Relaxed surfaces of InSc2Ti2W (P4/mmm)

Miller indices refer to the conventional cell with roughly a = 3.3 Å, c = 10.6 Å. A slab's termination, or an adsorbate's site, needn't be the most stable one. Unless it was free, the lattice is the bulk crystal's, which may come from another functional.

A (001) slab (2 In, 4 Sc, 4 Ti and 2 W atoms), relaxed in PBEsol with the first 6 atoms held:
12
Lattice="3.3451 0 0 0 3.3451 0 0 0 33.3556" pbc="T T F"
W 1.673 1.673 12.549
Ti 0 0 13.879
Sc 1.673 1.673 15.708
In 0 0 17.648
Sc 1.673 1.673 19.588
Ti 0 0 21.417
In 0 0 7.532
Sc 1.673 1.673 9.362
Ti 0 0 11.213
W 1.673 1.673 22.739
Ti 0 0 24.084
Sc 1.673 1.673 25.805

A (001) slab (8 In, 16 Sc, 16 Ti and 8 W atoms), relaxed in PBEsol:
48
Lattice="3.3451 0 0 0 13.3804 0 0 0 35.296" pbc="T T F"
In 0 10.096 7.536
In 0 13.32 7.536
Sc 1.673 1.743 9.355
Sc 1.673 8.292 9.355
Sc 1.673 11.708 9.397
Sc 1.673 5.018 9.475
Ti 0 0.026 11.2
Ti 0 3.366 11.217
Ti 0 6.67 11.217
Ti 0 10.009 11.2
W 1.673 1.668 12.528
W 1.673 8.368 12.528
W 1.673 11.708 12.542
W 1.673 5.018 12.583
Ti 0 0 13.871
Ti 0 3.337 13.885
Ti 0 6.698 13.885
Ti 0 10.035 13.871
Sc 1.673 1.66 15.711
Sc 1.673 5.018 15.708
Sc 1.673 8.375 15.711
Sc 1.673 11.708 15.713
In 0 3.343 17.637
In 0 6.692 17.637
In 0 0.002 17.659
In 0 10.033 17.659
Sc 1.673 1.685 19.585
Sc 1.673 5.018 19.583
Sc 1.673 8.35 19.585
Sc 1.673 11.708 19.588
Ti 0 0.008 21.411
Ti 0 3.345 21.425
Ti 0 6.69 21.425
Ti 0 10.027 21.411
W 1.673 11.708 22.713
W 1.673 1.678 22.768
W 1.673 5.018 22.754
W 1.673 8.358 22.768
Ti 0 3.319 24.096
Ti 0 6.716 24.096
Ti 0 10.056 24.079
Ti 0 13.36 24.079
Sc 1.673 11.708 25.821
Sc 1.673 1.602 25.941
Sc 1.673 5.018 25.899
Sc 1.673 8.433 25.941
In 0 3.406 27.76
In 0 6.63 27.76
